Relaxed surfaces of NpP (Fm-3m)

Miller indices refer to the conventional cell with roughly a = 5.7 Å. A slab's termination, or an adsorbate's site, needn't be the most stable one. Unless it was free, the lattice is the bulk crystal's, which may come from another functional.

A (100) slab (8 Np and 8 P atoms, net moment 30.8 μB), relaxed in RPBE:
16
Lattice="5.6943 0 0 0 5.6943 0 0 0 23.7884" pbc="T T F"
P 2.847 0 7.551
P 0 2.847 7.551
Np 0 0 7.759
Np 2.847 2.847 7.759
Np 2.847 0 10.445
Np 0 2.847 10.445
P 0 0 10.52
P 2.847 2.847 10.52
Np 0 0 13.344
P 2.847 0 13.269
P 0 2.847 13.269
Np 2.847 2.847 13.344
Np 2.847 0 16.029
Np 0 2.847 16.029
P 0 0 16.237
P 2.847 2.847 16.237

A (100) slab with H added as an adsorbate (1 H, 8 Np and 8 P atoms, net moment 14.5 μB), relaxed in RPBE with the first 8 atoms held:
17
Lattice="5.6943 0 0 0 5.6943 0 0 0 23.7884" pbc="T T F"
P 2.847 0 6.301
P 0 2.847 6.301
Np 0 0 6.509
Np 2.847 2.847 6.509
Np 2.847 0 9.195
Np 0 2.847 9.195
P 0 0 9.27
P 2.847 2.847 9.27
P 0 2.847 12.042
Np 0 0 12.071
P 2.847 0 12.056
Np 2.847 2.847 12.071
P 0 0 14.881
Np 2.847 0 14.855
P 2.847 2.847 14.881
Np 0 2.847 14.98
H 0 2.847 17.004

A (100) slab with CO added as an adsorbate (1 C, 8 Np, 1 O and 8 P atoms, net moment 23.1 μB), relaxed in RPBE with the first 8 atoms held:
18
Lattice="5.6943 0 0 0 5.6943 0 0 0 23.7884" pbc="T T F"
P 2.847 0 6.301
P 0 2.847 6.301
Np 0 0 6.509
Np 2.847 2.847 6.509
Np 2.847 0 9.195
Np 0 2.847 9.195
P 0 0 9.27
P 2.847 2.847 9.27
P 0.025 2.836 12.029
P 2.859 5.681 12.043
Np 2.868 2.838 12.081
Np 0.014 5.686 12.085
Np 2.861 5.689 14.844
Np 0.039 2.82 14.882
P 2.883 2.847 14.931
P 0.014 5.671 14.945
C 0.823 2.112 17.137
O 1.211 1.75 18.167

A (100) slab with CO added as an adsorbate (1 C, 8 Np, 1 O and 8 P atoms, net moment 31 μB), relaxed in RPBE with the first 8 atoms held:
18
Lattice="5.6943 0 0 0 5.6943 0 0 0 23.7884" pbc="T T F"
P 2.847 0 6.301
P 0 2.847 6.301
Np 0 0 6.509
Np 2.847 2.847 6.509
Np 2.847 0 9.195
Np 0 2.847 9.195
P 0 0 9.27
P 2.847 2.847 9.27
P 2.801 0.037 12.055
Np 5.655 0.02 12.076
Np 2.816 2.878 12.077
P 5.664 2.864 12.078
Np 2.743 0.102 14.919
P 2.857 2.938 14.904
Np 5.689 2.856 14.911
P 5.602 5.687 14.901
C 1.582 1.229 16.746
O 0.923 1.88 17.482
